Relaxed crystal structures

Zr3Mo2Co2Si2 (R-3m), relaxed in r2SCAN:
{"group": "R-3m", "cell": {"a": 4.28, "c": 28.407}, "sites": [["Zr", "3a", 0, 0, 0], ["Zr", "6c", 0, 0, 0.439], ["Mo", "6c", 0, 0, 0.1822], ["Co", "6c", 0, 0, 0.0891], ["Si", "6c", 0, 0, 0.2779]]}

Zr3Mo2Co2Si2 (P21/m), relaxed in r2SCAN:
{"group": "P2_1/m", "cell": {"a": 8.884, "b": 8.308, "c": 8.909, "beta": 120.69}, "sites": [["Zr", "4f", 0.6678, 0.0589, 0.0005], ["Zr", "4f", -0.0001, 0.0633, 0.6689], ["Zr", "4f", 0.3329, 0.0659, 0.335], ["Mo", "2a", 0, 0, 0], ["Si", "4f", 0.3331, 0.9812, 0.6675], ["Mo", "2e", 0.5208, 0.25, 0.6716], ["Mo", "2e", 0.3398, 0.25, 0.8364], ["Mo", "2e", 0.162, 0.25, 0.5005], ["Co", "2e", 0.8362, 0.25, 0.3311], ["Co", "2e", 0.6697, 0.25, 0.5035], ["Co", "2e", 0.4976, 0.25, 0.1651], ["Si", "2e", 0.1813, 0.25, 0.0069], ["Si", "2e", -0.0089, 0.25, 0.1713], ["Co", "2e", 0.8385, 0.25, 0.8382]]}

Zr3Mo2Co2Si2 (Amm2), relaxed in r2SCAN:
{"group": "Amm2", "cell": {"a": 3.58, "b": 11.864, "c": 6.895}, "sites": [["Zr", "2b", 0.5, 0, 0.585], ["Zr", "4e", 0.5, 0.2994, 0.7033], ["Co", "2a", 0, 0, 0.256], ["Mo", "4d", 0, 0.1206, 0.877], ["Co", "2b", 0.5, 0, 0.0054], ["Si", "4d", 0, 0.3317, 1.0029]]}

Zr3Mo2Co2Si2 (Pnma), relaxed in r2SCAN:
{"group": "Pnma", "cell": {"a": 6.653, "b": 3.704, "c": 23.277}, "sites": [["Co", "4c", 0.1422, 0.25, 0.0198], ["Si", "4c", 0.7881, 0.25, 0.0338], ["Mo", "4c", 0.6562, 0.25, 0.1461], ["Mo", "4c", 0.3778, 0.75, 0.1861], ["Si", "4c", 0.2723, 0.25, 0.1166], ["Co", "4c", 0.7501, 0.75, 0.2096], ["Zr", "4c", 0.0506, 0.25, 0.2201], ["Zr", "4c", 0.4877, 0.75, 0.0564], ["Zr", "4c", 0.9807, 0.75, 0.1004]]}

Zr3Mo2Co2Si2 (P4/nmm), relaxed in r2SCAN:
{"group": "P4/nmm", "origin": 2, "cell": {"a": 3.734, "c": 21.122}, "sites": [["Co", "2a", 0.75, 0.25, 0], ["Co", "2c", 0.25, 0.25, 0.0683], ["Zr", "2c", 0.25, 0.25, 0.8956], ["Zr", "2c", 0.25, 0.25, 0.2045], ["Si", "2c", 0.25, 0.25, 0.7632], ["Mo", "4f", 0.75, 0.25, 0.3273], ["Si", "2c", 0.25, 0.25, 0.4159], ["Zr", "2c", 0.25, 0.25, 0.5483]]}

Zr3Mo2Co2Si2 (P21/m), relaxed in r2SCAN:
{"group": "P2_1/m", "cell": {"a": 9.681, "b": 3.886, "c": 7.661, "beta": 94.18}, "sites": [["Co", "2e", 0.0964, 0.25, 0.0657], ["Si", "2e", 0.1422, 0.75, 0.9139], ["Mo", "2e", 0.2463, 0.75, 0.5856], ["Mo", "2e", 0.4137, 0.25, 0.5233], ["Si", "2e", 0.1634, 0.25, 0.3692], ["Co", "2e", 0.4825, 0.75, 0.7728], ["Zr", "2e", 0.3167, 0.75, 0.217], ["Zr", "2e", 0.3675, 0.25, 0.91], ["Zr", "2e", 0.9678, 0.75, 0.3121]]}

Zr3Mo2Co2Si2 (P-6m2), relaxed in r2SCAN:
{"group": "P-6m2", "cell": {"a": 11.962, "c": 3.544}, "sites": [["Co", "1b", 0, 0, 0.5], ["Co", "1d", "1/3", "2/3", 0.5], ["Co", "1f", "2/3", "1/3", 0.5], ["Co", "3j", 0.0818, 0.9182, 0], ["Mo", "3j", 0.416, 0.584, 0], ["Mo", "3j", 0.7511, 0.2489, 0], ["Zr", "3k", 0.8678, 0.1322, 0.5], ["Zr", "3k", 0.1946, 0.8054, 0.5], ["Zr", "3k", 0.5305, 0.4695, 0.5], ["Si", "6l", 0.3327, 0.0004, 0]]}

Zr3Mo2Co2Si2 (P21), relaxed in r2SCAN:
{"group": "P2_1", "cell": {"a": 5.298, "b": 5.303, "c": 41.487, "beta": 93.48}, "sites": [["Zr", "2a", 0.0102, 0, 0.0219], ["Zr", "2a", 0.0246, 0.9348, 0.5508], ["Zr", "2a", 0.0497, 0.4347, 0.6036], ["Zr", "2a", 0.0778, 0.5131, 0.1617], ["Zr", "2a", 0.0959, 0.9342, 0.7057], ["Zr", "2a", 0.1265, 0.4311, 0.7568], ["Zr", "2a", 0.379, 0.4355, 0.2414], ["Zr", "2a", 0.4005, 0.9358, 0.2951], ["Zr", "2a", 0.4471, 0.9994, 0.8875], ["Zr", "2a", 0.4513, 0.4346, 0.3965], ["Zr", "2a", 0.4693, 0.5006, 0.9344], ["Zr", "2a", 0.4764, 0.9347, 0.4492], ["Mo", "2a", 0.0408, 0.255, 0.0895], ["Mo", "2a", 0.0422, 0.7518, 0.0899], ["Mo", "2a", 0.1905, 0.5023, 0.8647], ["Mo", "2a", 0.2354, 0.0007, 0.9568], ["Mo", "2a", 0.2765, 0.5007, 0.043], ["Mo", "2a", 0.3106, 0, 0.1346], ["Mo", "2a", 0.4051, 0.2184, 0.8169], ["Mo", "2a", 0.4229, 0.7275, 0.8176], ["Co", "2a", 0.0777, 0.0657, 0.1892], ["Co", "2a", 0.1766, 0.1858, 0.3457], ["Co", "2a", 0.1765, 0.6836, 0.3457], ["Co", "2a", 0.25, 0.1847, 0.5], ["Co", "2a", 0.25, 0.6847, 0.5], ["Co", "2a", 0.3231, 0.1838, 0.6542], ["Co", "2a", 0.3232, 0.6858, 0.6543], ["Co", "2a", 0.4995, 0.2505, 1], ["Si", "2a", 0.0155, 0.4348, 0.5331], ["Si", "2a", 0.0574, 0.9347, 0.6212], ["Si", "2a", 0.0895, 0.4345, 0.6868], ["Si", "2a", 0.1243, 0.9302, 0.7755], ["Si", "2a", 0.3731, 0.9368, 0.2282], ["Si", "2a", 0.4119, 0.4352, 0.3127], ["Si", "2a", 0.4419, 0.9348, 0.3785], ["Si", "2a", 0.4841, 0.4347, 0.467]]}

Zr3Mo2Co2Si2 (P21), relaxed in r2SCAN:
{"group": "P2_1", "cell": {"a": 5.233, "b": 5.299, "c": 20.667, "beta": 92.14}, "sites": [["Zr", "2a", 0.0091, 0, 0.0469], ["Zr", "2a", 0.0318, 0.0001, 0.4537], ["Zr", "2a", 0.2011, 0.5225, 0.7018], ["Zr", "2a", 0.2623, 0.0215, 0.6088], ["Zr", "2a", 0.4689, 0.4964, 0.8605], ["Zr", "2a", 0.4868, 0.0047, 0.7666], ["Mo", "2a", 0.0248, 0.2563, 0.1834], ["Mo", "2a", 0.2377, -0.0002, 0.906], ["Mo", "2a", 0.2598, 0.4985, 0.0937], ["Mo", "2a", 0.4996, 0.7399, 0.0019], ["Co", "2a", 0.0176, 0.7646, 0.1814], ["Co", "2a", 0.2644, 0.2636, 0.3366], ["Co", "2a", 0.279, 0.7624, 0.355], ["Co", "2a", 0.4928, 0.7583, 0.4904], ["Si", "2a", 0.0073, 0.549, 0.2809], ["Si", "2a", 0.2365, 0.4701, 0.4356], ["Si", "2a", 0.3014, 0.971, 0.256], ["Si", "2a", 0.4659, 0.5517, 0.59]]}
